Relaxed point defects in IrAl5Te6Bi6O36 (P321)

Each is one defect in a periodic cell, named by the atoms that it adds and removes. Nearby atoms may have rearranged, and its site needn't be the most stable one. Unless it was free, the lattice is the bulk crystal's, which may come from another functional.

Te in place of one Al atom (Al4Bi6IrO36Te7, charge +1), loosely relaxed in r2SCAN:
54
Lattice="-4.4312 -7.6751 0 -8.8625 0 0 0 0 -10.0018" pbc="T T T"
Ir -4.46 -7.673 -10
Al -8.851 -5.13 -9.965
Te -2.916 -5.051 -9.964
O -3.105 -3.436 -8.953
O -5.854 -3.23 -9.007
O -7.465 -1.005 -8.966
O -4.327 -0.973 -8.987
O -7.628 -6.106 -8.897
O -4.298 -5.95 -8.923
O -10.333 -5.714 -8.874
O -8.606 -3.568 -8.923
O -1.591 -0.749 -8.95
Bi -5.973 -5.039 -7.558
Bi -10.267 -2.617 -7.558
Bi -5.922 -0.013 -7.558
O -3.227 -1.801 -6.179
O -5.69 -6.984 -6.123
O -8.808 -6.545 -6.103
O -4.31 -4.298 -6.076
O -7.65 -4.101 -6.055
O -5.94 -1.996 -6.105
O -8.627 -1.573 -6.056
O -11.86 -6.709 -6.037
O -10.421 -4.373 -6.017
Te -13.124 -7.67 -4.99
Al -2.962 -5.125 -4.998
Te -8.948 -4.969 -4.967
Te -4.523 -2.708 -5.049
Al -7.397 -2.554 -5.005
Te -2.939 0 -5.005
O -3.213 -3.568 -3.963
O -5.991 -3.31 -3.991
O -7.425 -0.974 -3.961
O -4.173 -6.098 -3.924
O -7.635 -5.884 -3.857
O -10.359 -5.684 -3.906
O -8.741 -3.39 -3.928
O -4.387 -1.139 -3.909
O -1.257 -0.659 -3.843
Bi -10.352 -7.668 -2.448
Bi -5.831 -5.057 -2.45
Bi -1.543 -2.627 -2.443
O -6.019 -6.926 -1.051
O -7.537 -4.23 -1.058
O -4.178 -4.103 -1.085
O -5.903 -1.96 -1.131
O -8.734 -1.724 -1.076
O -3.196 -1.562 -1.111
O -11.895 -6.676 -1.032
O -8.752 -6.694 -1.023
O -10.283 -4.436 -0.998
Te -7.466 -7.673 -0.002
Te -7.351 -2.622 -0.042
Al -4.421 -2.538 -0.043

Te in place of one Al atom (Al4Bi6IrO36Te7, charge +2, atomic moments summing to 0.9 μB), loosely relaxed in r2SCAN:
54
Lattice="-4.4312 -7.6751 0 -8.8625 0 0 0 0 -10.0018" pbc="T T T"
Te -7.389 -7.544 -10
Te -11.702 -5.189 -9.992
Te -7.498 -2.624 -10
Al -8.861 -5.114 -9.942
O -7.472 -1.009 -8.957
O -1.573 -0.71 -8.962
O -7.583 -6.025 -8.879
O -4.246 -5.977 -8.939
O -10.283 -5.774 -8.878
O -8.71 -3.554 -8.879
O -3.044 -3.554 -8.912
O -5.984 -3.259 -8.916
O -4.27 -0.859 -8.922
Bi -10.393 -7.629 -7.391
Bi -5.929 -5.184 -7.391
Bi -10.271 -2.542 -7.393
O -4.251 -4.171 -6.076
O -5.913 -1.909 -6.075
O -3.129 -1.598 -6.082
O -5.913 -7.057 -6.032
O -12.016 -6.697 -6.03
O -8.684 -6.729 -6.048
O -10.344 -4.466 -6.047
O -7.557 -4.157 -6.05
O -8.651 -1.596 -6.029
Te -8.861 -5.116 -5.013
Al -2.973 -5.107 -5.002
Te -4.431 -2.559 -5.037
Al -7.363 -2.55 -5.001
Te -8.861 0 -4.958
Al -2.954 -0.027 -5.006
O -7.578 -6.099 -3.951
O -3.143 -3.524 -3.979
O -5.909 -3.193 -3.976
O -4.238 -0.965 -3.978
O -4.266 -6.06 -3.932
O -10.353 -5.737 -3.947
O -8.651 -3.52 -3.944
O -7.543 -0.953 -3.933
O -1.484 -0.666 -3.936
Bi -10.288 -7.625 -2.614
Bi -5.979 -5.103 -2.613
Bi -10.315 -2.627 -2.612
O -4.142 -4.232 -1.159
O -6.018 -1.976 -1.165
O -3.139 -1.468 -1.169
O -5.959 -6.874 -1.077
O -11.836 -6.762 -1.076
O -8.791 -1.721 -1.081
O -8.723 -6.669 -1.021
O -10.283 -4.456 -1.011
O -7.589 -4.212 -1.022
Ir -4.432 -7.671 -0.018
Te -4.431 -2.558 -0.045

Te in place of one Ir atom (Al5Bi6O36Te7, charge +3), loosely relaxed in r2SCAN:
54
Lattice="-4.4312 -7.6751 0 -8.8625 0 0 0 0 -10.0018" pbc="T T T"
Al -4.43 -2.557 -9.947
O -7.587 -6.07 -8.985
O -10.334 -5.746 -8.988
O -8.671 -3.531 -8.986
O -4.237 -6.087 -8.928
O -3.134 -3.495 -8.899
O -5.893 -3.211 -8.898
O -7.586 -0.959 -8.93
O -4.261 -0.968 -8.898
O -1.474 -0.622 -8.926
Bi -10.27 -7.61 -7.384
Bi -6 -5.089 -7.384
Bi -10.32 -2.65 -7.383
O -11.989 -6.716 -6.053
O -4.271 -4.181 -6.063
O -5.909 -1.883 -6.062
O -8.687 -1.612 -6.051
O -3.108 -1.607 -6.063
O -5.909 -7.021 -6.049
O -8.656 -6.717 -6.037
O -10.344 -4.494 -6.036
O -7.583 -4.137 -6.038
Al -11.831 -5.144 -5.003
Te -8.86 -5.119 -4.955
Te -4.429 -2.56 -5.05
Al -7.4 -2.531 -5.003
Te -8.86 -0.002 -5.003
Al -2.922 0 -5.002
O -4.253 -6.069 -3.954
O -3.146 -3.535 -3.969
O -5.918 -3.178 -3.969
O -7.552 -0.956 -3.956
O -4.222 -0.965 -3.966
O -1.481 -0.653 -3.954
O -7.534 -6.064 -3.943
O -10.346 -5.789 -3.943
O -8.702 -3.499 -3.941
Bi -5.884 -5.024 -2.621
Bi -1.566 -2.586 -2.621
Bi -5.836 -0.063 -2.622
O -5.902 -7.046 -1.078
O -12.02 -6.709 -1.078
O -8.7 -6.709 -1.105
O -10.323 -4.467 -1.107
O -7.568 -4.175 -1.107
O -8.666 -1.585 -1.076
O -4.243 -4.141 -1.02
O -5.896 -1.93 -1.019
O -3.152 -1.596 -1.018
Al -8.863 -5.116 -0.058
Te -7.497 -7.671 -0.001
Te -4.434 -7.672 -0.001
Te -2.9 -5.017 -0.003
Te -7.327 -2.656 -0.002

Te in place of one Ir atom (Al5Bi6O36Te7, charge +1), loosely relaxed in r2SCAN:
54
Lattice="-4.4312 -7.6751 0 -8.8625 0 0 0 0 -10.0018" pbc="T T T"
Te -7.549 -7.671 -9.998
Al -8.863 -5.114 -9.999
O -3.078 -3.387 -8.963
O -5.829 -3.324 -8.968
O -4.387 -0.971 -8.96
O -7.649 -6.098 -8.927
O -4.182 -5.877 -8.883
O -10.331 -5.68 -8.939
O -8.619 -3.567 -8.933
O -7.415 -1.119 -8.866
O -1.688 -0.674 -8.868
Bi -10.296 -7.637 -7.439
Bi -5.971 -5.1 -7.435
Bi -10.327 -2.617 -7.438
O -12 -6.714 -6.056
O -4.266 -4.176 -6.08
O -5.908 -1.894 -6.079
O -8.681 -1.605 -6.051
O -3.115 -1.606 -6.077
O -5.908 -7.03 -6.049
O -8.65 -6.718 -6.024
O -10.346 -4.499 -6.027
O -7.581 -4.136 -6.025
Al -11.827 -5.139 -5.004
Te -8.861 -5.12 -4.962
Te -4.428 -2.561 -5.042
Al -7.397 -2.537 -5.003
Te -8.861 -0.001 -5.003
Al -2.928 0 -5
O -4.247 -6.074 -3.955
O -3.147 -3.54 -3.98
O -5.921 -3.176 -3.98
O -7.56 -0.957 -3.956
O -4.22 -0.964 -3.977
O -1.478 -0.641 -3.951
O -7.542 -6.067 -3.923
O -10.346 -5.781 -3.926
O -8.697 -3.505 -3.928
Bi -5.891 -5.056 -2.568
Bi -1.531 -2.575 -2.566
Bi -5.863 -0.044 -2.568
O -6.108 -6.988 -1.124
O -11.875 -6.549 -1.139
O -4.184 -4.097 -1.079
O -5.892 -1.993 -1.071
O -8.61 -1.809 -1.137
O -3.21 -1.565 -1.069
O -8.821 -6.704 -1.041
O -10.256 -4.359 -1.046
O -7.505 -4.285 -1.039
Te -4.431 -7.672 -0.001
Te -2.874 -4.971 -0.007
Te -7.305 -2.696 -0.002
Al -4.431 -2.555 -0.007

Te in place of one Ir atom (Al5Bi6O36Te7, charge +2, atomic moments summing to 0.9 μB), loosely relaxed in r2SCAN:
54
Lattice="-4.4312 -7.6751 0 -8.8625 0 0 0 0 -10.0018" pbc="T T T"
Al -4.43 -2.556 -9.974
O -7.615 -6.083 -8.964
O -10.329 -5.716 -8.965
O -8.648 -3.55 -8.962
O -4.197 -5.974 -8.904
O -3.102 -3.436 -8.927
O -5.856 -3.273 -8.926
O -7.505 -1.053 -8.898
O -4.33 -0.97 -8.922
O -1.588 -0.64 -8.9
Bi -10.272 -7.617 -7.407
Bi -5.994 -5.09 -7.405
Bi -10.324 -2.645 -7.407
O -5.908 -7.028 -6.051
O -11.995 -6.717 -6.056
O -4.27 -4.179 -6.07
O -5.911 -1.884 -6.071
O -8.682 -1.606 -6.052
O -3.108 -1.609 -6.071
O -8.649 -6.715 -6.029
O -10.347 -4.5 -6.032
O -7.583 -4.134 -6.033
Te -4.43 -7.674 -5.002
Al -11.829 -5.143 -5.003
Te -8.86 -5.115 -4.959
Te -4.431 -2.557 -5.045
Al -7.398 -2.535 -5.003
Al -2.924 -0.002 -5.001
O -4.25 -6.072 -3.952
O -3.151 -3.54 -3.975
O -5.92 -3.173 -3.974
O -7.56 -0.957 -3.955
O -4.218 -0.964 -3.97
O -1.478 -0.646 -3.95
O -7.537 -6.066 -3.934
O -10.346 -5.788 -3.935
O -8.702 -3.498 -3.933
Bi -5.888 -5.029 -2.599
Bi -1.56 -2.587 -2.599
Bi -5.841 -0.058 -2.598
O -6.018 -7.025 -1.105
O -8.768 -6.706 -1.077
O -11.945 -6.616 -1.11
O -10.286 -4.406 -1.082
O -7.533 -4.237 -1.079
O -8.626 -1.701 -1.104
O -4.217 -4.12 -1.043
O -5.893 -1.959 -1.038
O -3.18 -1.586 -1.043
Te -4.43 -7.674 -0.003
Al -8.864 -5.114 -0.031
Te -2.877 -4.982 -0.005
Te -7.308 -2.693 -0.001
Te -3.109 0.001 -0.001
